Relaxed surfaces of Ag4Ru4O13 (R-3m)

Miller indices refer to the conventional cell with roughly a = 7.1 Å, c = 35.0 Å. A slab's termination, or an adsorbate's site, needn't be the most stable one. Unless it was free, the lattice is the bulk crystal's, which may come from another functional.

A (11-20) slab (24 Ag, 78 O and 24 Ru atoms, net moment 21.9 μB), relaxed in r2SCAN with the first 54 atoms held:
126
Lattice="12.336 0 0 -4.1649 11.6957 0 0 0 26.0762" pbc="T T F"
O 9.473 2.517 10.852
O -1.302 9.179 10.852
Ag 9.273 0.001 11.236
Ru -1.041 2.924 11.246
Ru 5.127 2.924 11.246
Ru -3.124 8.772 11.246
Ru 3.044 8.772 11.246
Ag -1.102 11.694 11.236
Ag 0.981 5.847 11.256
Ag 7.19 5.849 11.256
O 11.503 1.048 11.648
O 0.78 3.331 11.64
O 4.988 4.845 11.614
O 3.184 6.85 11.614
O 7.391 8.365 11.64
O -3.331 10.648 11.648
O 3.338 2.564 11.698
O 4.833 9.131 11.698
Ru 0 0 13.038
Ag 6.168 0 13.038
O 1.592 1.05 13.038
O 5.815 2.522 13.038
Ru 2.04 2.923 13.038
Ag 8.226 2.942 13.038
O 10.695 3.316 13.038
O 2.56 4.75 13.038
O 8.322 5.16 13.038
Ag -2.082 5.848 13.038
Ru 4.086 5.848 13.038
O -0.151 6.536 13.038
O 5.611 6.945 13.038
O -2.524 8.38 13.038
Ag -0.055 8.754 13.038
Ru 6.132 8.773 13.038
O 2.356 9.174 13.038
O 6.579 10.645 13.038
O 11.503 1.048 14.428
O 3.338 2.564 14.378
O 0.78 3.331 14.436
O 7.391 8.365 14.436
O 4.833 9.131 14.378
O -3.331 10.648 14.428
O 4.988 4.845 14.462
O 3.184 6.85 14.462
Ag 9.273 0.001 14.84
Ru -1.041 2.924 14.83
Ru 5.127 2.924 14.83
Ag 0.981 5.847 14.82
Ag 7.19 5.849 14.82
Ru -3.124 8.772 14.83
Ru 3.044 8.772 14.83
Ag -1.102 11.694 14.84
O 9.473 2.517 15.224
O -1.302 9.179 15.224
O 4.329 3.283 6.504
O -0.295 9.101 7.758
Ru 5.138 2.789 7.902
O 6.835 3.296 7.917
O 5.228 1.011 8.047
Ag 4.979 11.595 8.015
O 9.146 2.117 8.081
Ag -1.427 10.955 8.126
O 2.917 10.874 8.192
O 9.015 4.771 8.891
O -0.967 6.905 8.926
O 1.884 0.734 9.307
Ru 8.263 2.816 9.395
O 4.303 3.479 9.383
O 6.34 10.888 9.43
O -0.487 2.695 9.547
Ag 1.907 2.903 9.54
Ru -0.129 8.765 9.464
O 8.695 9.031 9.537
Ru 2.001 11.615 9.487
Ag -4.152 11.684 9.47
O 3.815 8.355 9.586
Ag 6.133 8.725 9.577
Ru 10.211 5.8 9.663
O 0.413 10.614 9.725
Ag 4.698 6.283 9.797
O 7.693 1.077 9.935
O 1.266 8.006 10.335
O 6.908 3.487 10.532
O 5.29 1.133 10.747
O -1.288 4.909 11.012
O 9.428 6.783 10.991
O 2.747 10.66 10.989
O 5.268 1.071 15.235
O 2.871 10.71 15.236
O 6.895 3.389 15.383
O -1.141 4.8 15.355
O 9.388 6.916 15.371
O 1.321 8.375 15.514
Ag 4.598 6.18 16.322
Ag 6.189 8.495 16.408
Ag 2.074 2.788 16.471
O 1.782 0.618 16.635
O 3.852 8.307 16.564
Ru -0.112 8.801 16.587
O 0.35 10.67 16.556
O 6.206 10.825 16.575
Ag 8.067 11.619 16.568
O 7.554 1.169 16.734
O -0.384 2.415 16.719
Ru 8.212 2.905 16.655
O 4.373 3.482 16.706
O 8.848 4.657 16.684
Ru -2.061 5.838 16.704
O 8.542 9.211 16.747
Ru 1.978 11.629 16.682
O -0.598 7.015 16.774
Ag 4.529 10.284 17.671
O 2.525 10.568 18.036
O 5.106 1.08 18.143
O 9.492 2.373 18.079
O 6.934 3.418 18.129
O -1.299 9.323 18.096
Ag 3.055 0.06 18.236
Ru 5.232 2.888 18.233
O -1.152 4.786 18.172
O 9.375 6.854 18.211
Ru 11.157 3 18.265
Ru -2.99 8.637 18.297
O -0.338 2.401 19.596
O 4.457 3.502 19.6
O 8.54 9.229 19.652

A (10-11) slab (16 Ag, 52 O and 16 Ru atoms, net moment 16.5 μB), relaxed in r2SCAN with the first 31 atoms held:
84
Lattice="7.1679 0 0 -3.5839 11.8039 0 0 0 27.2802" pbc="T T F"
O -1.39 11.599 11.589
O 1.39 11.599 11.589
Ag 0 3.201 11.786
Ru 3.584 3.22 11.794
Ag -1.802 9.144 11.784
Ag 1.802 9.144 11.784
O 2.16 6.733 12.004
O 5.008 6.733 12.004
O 0 0.871 12.684
O 2.186 2.328 12.773
O 4.982 2.328 12.773
O 3.584 4.577 13.124
Ru 1.792 0.544 13.321
Ru 5.376 0.544 13.321
Ag 0 6.446 13.321
Ru 3.584 6.446 13.321
O 3.584 8.315 13.519
O -2.186 10.564 13.87
O 2.186 10.564 13.87
O 3.584 0.217 13.959
O 2.16 6.159 14.639
O 5.008 6.159 14.639
Ru 3.584 9.672 14.849
Ag 1.802 3.748 14.859
Ag 5.366 3.748 14.859
Ag 0 9.691 14.857
O 1.39 1.293 15.054
O 5.778 1.293 15.054
O 0 7.389 15.687
O -2.244 8.722 15.804
O 2.244 8.722 15.804
O -1.39 9.176 7.75
O 1.39 9.176 7.75
Ag 3.584 4.463 7.943
O 1.573 4.936 8.549
O 5.595 4.936 8.549
Ru 0 8.75 8.672
Ag 1.691 2.668 8.845
Ag 5.477 2.668 8.845
Ag 3.584 8.587 8.766
O 2.195 0.288 9.016
O 4.973 0.288 9.016
O -1.251 7.535 9.566
O 1.251 7.535 9.566
O 3.584 6.388 9.684
O 0 1.935 9.92
Ru 3.584 0.107 10.093
O 0 9.866 10.121
Ru -1.773 5.859 10.192
Ru 1.773 5.859 10.192
O 3.584 1.995 10.339
Ag 3.584 11.75 10.317
O 3.584 9.759 10.605
O 2.24 4.183 10.903
O 4.928 4.183 10.903
O 0 5.461 10.886
O 3.584 3.059 16.012
Ag 3.584 1.062 16.287
Ru -1.811 6.984 16.334
Ru 1.811 6.984 16.334
O 3.584 10.986 16.29
Ru 0 1.075 16.355
O 0 10.892 16.691
O 0 2.934 16.753
O 3.584 6.612 16.981
O -1.337 5.293 17.06
O 1.337 5.293 17.06
O 1.49 0.779 17.752
O 5.678 0.779 17.752
Ag 3.584 4.341 17.762
Ag -1.792 10.2 17.759
Ag 1.792 10.2 17.759
Ru 0 4.348 18.014
O -1.436 7.939 18.173
O 1.436 7.939 18.173
O 1.507 3.52 19.019
O 5.661 3.52 19.019
Ru 0 7.502 19.204
Ru 1.703 1.74 19.305
Ru 5.465 1.74 19.305
O 0 5.723 19.438
O 3.584 1.573 19.58
O 0 1.381 20.048
O 0 8.351 20.663
